Relaxed surfaces of Sc2BiS (R-3m)

Miller indices refer to the conventional cell with roughly a = 3.9 Å, c = 20.4 Å. A slab's termination, or an adsorbate's site, needn't be the most stable one. Unless it was free, the lattice is the bulk crystal's, which may come from another functional.

A (10-14) slab (5 Bi, 5 S and 10 Sc atoms), relaxed in r2SCAN:
20
Lattice="3.9006 0 0 0 8.0395 0 0 0 26.3874" pbc="T T F"
Bi 1.95 2.292 7.198
S 1.95 6.349 7.617
Sc 0 4.488 7.717
Sc 0 0.157 7.86
Sc 1.95 6.55 10.258
S 0 0.276 10.391
Sc 1.95 2.032 10.375
Bi 0 4.275 10.506
Sc 0 0.36 12.978
S 1.95 2.127 13.194
Bi 1.95 6.147 13.194
Sc 0 3.895 13.41
Bi 0 8.019 15.881
Sc 1.95 2.223 16.012
S 0 3.979 15.997
Sc 1.95 5.744 16.129
Sc 0 4.097 18.528
Sc 0 7.806 18.67
S 1.95 5.945 18.77
Bi 1.95 1.962 19.189

A (10-14) slab with S2 beyond the crystal's formula (8 Bi, 10 S and 16 Sc atoms), relaxed in r2SCAN:
34
Lattice="3.9006 0 0 0 16.0789 0 0 0 26.3874" pbc="T T F"
Bi 1.95 10.435 7.251
S 1.95 6.667 7.704
Sc 0 12.712 7.698
Sc 0 8.241 7.825
S 1.95 14.313 7.769
Bi 0 4.088 10.007
Sc 1.95 6.31 10.163
Sc 1.95 14.577 10.257
S 0 8.282 10.383
Sc 1.95 10.132 10.485
Bi 0 12.322 10.5
S 0 0.262 10.564
Sc 1.95 2.039 10.673
Sc 0 8.379 13.001
Sc 0 3.954 13.147
Bi 1.95 6.149 13.123
Sc 0 0.3 13.24
S 1.95 2.127 13.194
S 1.95 10.167 13.194
Bi 1.95 14.184 13.264
Sc 0 11.954 13.386
Sc 1.95 2.215 15.715
S 0 3.992 15.823
Bi 0 8.011 15.887
Sc 1.95 10.201 15.902
S 0 12.051 16.004
Sc 1.95 5.757 16.13
Sc 1.95 14.023 16.224
Bi 0 0.166 16.38
S 1.95 6.02 18.618
Sc 0 12.093 18.562
Sc 0 7.622 18.69
S 1.95 13.666 18.684
Bi 1.95 9.899 19.136
